Relaxed crystal structures

Hg5In2Se8 (I-4m2), relaxed in r2SCAN+rVV10:
{"group": "I-4m2", "cell": {"a": 8.499, "c": 11.861}, "sites": [["Hg", "2a", 0, 0, 0], ["Hg", "8h", 0.2204, 0.7204, 0.25], ["In", "4f", 0, 0.5, -0.0034], ["Se", "8i", 0.2307, 0, 0.6019], ["Se", "8i", 0.2511, 0, 0.1336]]}
